Relaxed crystal structures

TaO2F (Pmma), no spin, relaxed in r2SCAN+rVV10:
{"group": "Pmma", "cell": {"a": 5.612, "b": 3.782, "c": 5.601}, "sites": [["Ta", "2e", 0.25, 0, 0.2256], ["O", "2a", 0, 0, 0], ["F", "2c", 0, 0, 0.5], ["O", "2f", 0.25, 0.5, 0.2804]]}

Ta3O4F7 (C2/m), relaxed in r2SCAN+rVV10:
{"group": "C2/m", "cell": {"a": 6.438, "b": 10.658, "c": 5.945, "beta": 110.29}, "sites": [["Ta", "2a", 0, 0, 0], ["Ta", "4g", 0, 0.3022, 0], ["O", "8j", 0.1891, 0.1467, -0.0032], ["F", "2b", 0, 0.5, 0], ["F", "4i", 0.1136, 0, 0.336], ["F", "8j", 0.104, 0.3243, 0.3306]]}

TaReO6 (P21), relaxed in r2SCAN+rVV10:
{"group": "P2_1", "cell": {"a": 5.113, "b": 5.255, "c": 7.677, "beta": 90.53}, "sites": [["Re", "2a", 0.2512, 0.04, 0.7826], ["Ta", "2a", 0.7523, 0.5382, 0.7102], ["O", "2a", 0.4438, 0.3287, 0.7935], ["O", "2a", 0.055, 0.7532, 0.7131], ["O", "2a", 0.9574, 0.2314, 0.7129], ["O", "2a", 0.538, 0.8378, 0.794], ["O", "2a", 0.166, 0.0253, 1.0008], ["O", "2a", 0.3343, 0.0553, 0.5168]]}

TaReO6 (P-1), no spin, relaxed in r2SCAN+rVV10:
{"group": "P-1", "cell": {"a": 5.107, "b": 5.255, "c": 7.673, "alpha": 92.57, "beta": 90.51, "gamma": 89.98}, "sites": [["Re", "2i", 0.251, 0.7525, 0.7827], ["Ta", "2i", 0.7524, 0.2466, 0.71], ["O", "2i", 0.4441, 0.0418, 0.7941], ["O", "2i", 0.0558, 0.4603, 0.712], ["O", "2i", 0.9573, 0.9386, 0.7125], ["O", "2i", 0.5382, 0.551, 0.7948], ["O", "2i", 0.1643, 0.7511, 0.001], ["O", "2i", 0.3359, 0.7519, 0.517]]}

Ta2O3F4 (Cmcm), relaxed in r2SCAN+rVV10:
{"group": "Cmcm", "cell": {"a": 15.538, "b": 5.576, "c": 5.605}, "sites": [["Ta", "8g", 0.1201, 0.2252, 0.25], ["O", "4c", 0, 0.2965, 0.25], ["O", "8e", 0.1155, 0, 0], ["F", "8e", 0.1249, 0.5, 0], ["F", "8g", 0.24, 0.2765, 0.25]]}

TaOF3 (Immm), no spin, relaxed in r2SCAN+rVV10:
{"group": "Immm", "cell": {"a": 3.827, "b": 4.043, "c": 8.112}, "sites": [["Ta", "2a", 0, 0, 0], ["O", "2b", 0.5, 0, 0], ["F", "2d", 0, 0.5, 0], ["F", "4i", 0, 0, 0.2323]]}

TaOF3 (Cmcm), relaxed in r2SCAN+rVV10:
{"group": "Cmcm", "cell": {"a": 8.127, "b": 5.609, "c": 11.189}, "sites": [["Ta", "4a", 0, 0, 0], ["Ta", "4c", 0, 0.4527, 0.25], ["O", "8f", 0, 0.2454, 0.1229], ["F", "8f", 0, 0.7549, 0.125], ["F", "8e", 0.2315, 0, 0], ["F", "8g", 0.2222, 0.5431, 0.25]]}

TaO(AsO4) (P4/n), relaxed in r2SCAN+rVV10:
{"group": "P4/n", "origin": 2, "cell": {"a": 6.558, "c": 3.95}, "sites": [["Ta", "2c", 0.25, 0.25, 0.2228], ["As", "2b", 0.25, 0.75, 0.5], ["O", "2c", 0.25, 0.25, 0.76], ["O", "8g", 0.3079, 0.5466, 0.2617]]}
